Relaxed structures: ZnS0.375Te0.625/Zn0.9375Mg0.0625Se on GaAs(001)

Each layer is strained to the substrate's lattice, and an alloy is one quasirandom cell.

A superlattice of the two layers (MgS11Se24Te13Zn47), relaxed in r2SCAN:
96
Lattice="7.9917 0 0 0 7.9917 0 0 0 35.0156" pbc="T T T"
Zn 3.85 0.029 0.794
Zn 3.851 3.972 0.795
Zn 0.175 0 0.853
Zn 0.175 4.005 0.853
S 2.036 0.032 2.292
Te 5.982 0.031 2.276
S 2.036 3.98 2.292
Te 5.981 3.978 2.277
Zn 2.11 6.002 3.57
Zn 2.024 2.008 3.68
Zn 5.844 6.001 3.847
Zn 5.989 2.005 3.945
S 0.061 2.002 5.111
S 3.942 2.007 5.126
S 3.916 6.003 5.126
Te 0.054 5.998 5.197
Zn 3.969 0.005 6.432
Zn 3.97 4.01 6.433
Zn 0.025 0.205 6.607
Zn 0.024 3.797 6.607
Te 2.051 0.058 8.179
Te 5.945 0.066 8.169
Te 2.052 3.936 8.179
Te 5.946 3.948 8.17
Zn 1.979 5.991 9.708
Zn 6.014 6.004 9.754
Zn 2.166 1.996 9.893
Zn 5.8 2.007 9.939
Te 0.029 2 11.375
S 3.945 2 11.39
Te 0.041 5.996 11.402
Te 3.963 5.996 11.36
Zn 3.86 0.155 12.848
Zn 3.859 3.844 12.847
Zn 0.189 0.017 13.047
Zn 0.188 3.983 13.046
S 2.084 0.055 14.412
Te 5.955 0.052 14.4
S 2.084 3.943 14.411
Te 5.955 3.943 14.4
Zn 2.162 5.995 15.657
Zn 2.031 2 15.828
Zn 5.785 5.993 15.935
Zn 6.008 1.997 16.103
Te 0.05 5.992 17.204
S 0.079 1.996 17.256
S 3.946 1.996 17.269
S 3.906 5.992 17.271
Zn 3.961 0.011 18.566
Zn 3.961 3.98 18.567
Zn 0.034 0.136 18.679
Zn 0.034 3.855 18.68
Se 5.967 0.016 20.023
Se 5.967 3.968 20.023
Se 2.026 0.012 20.084
Se 2.027 3.972 20.085
Zn 5.989 5.988 21.446
Zn 2.027 1.99 21.508
Zn 5.962 1.992 21.484
Zn 1.993 5.987 21.486
Se 0.001 1.992 22.886
Se 3.993 1.989 22.939
Se 3.999 5.985 22.907
Se 7.98 5.988 22.902
Zn 0.011 0.008 24.328
Zn 0.012 3.977 24.328
Zn 3.98 3.988 24.345
Zn 3.98 7.98 24.345
Se 5.996 0.043 25.734
Se 5.996 3.942 25.734
Se 1.992 3.995 25.795
Se 1.991 7.981 25.795
Zn 1.99 1.992 27.233
Zn 5.986 1.993 27.211
Zn 1.989 5.988 27.248
Mg 5.987 5.989 27.224
Se 4 1.996 28.665
Se 7.973 1.996 28.662
Se 0.034 5.991 28.722
Se 3.947 5.992 28.725
Zn 3.997 0.015 30.125
Zn 7.974 0.013 30.119
Zn 3.997 3.978 30.125
Zn 7.973 3.979 30.119
Se 1.987 0.011 31.52
Se 1.987 3.986 31.52
Se 5.992 0 31.578
Se 5.992 3.997 31.578
Zn 1.977 1.999 32.933
Zn 1.995 5.994 32.921
Zn 6.011 1.999 33.018
Zn 6.001 5.995 33.032
Se 0.051 2.002 34.428
Se 3.946 2 34.365
Se 0.06 5.998 34.42
Se 3.944 5.996 34.402
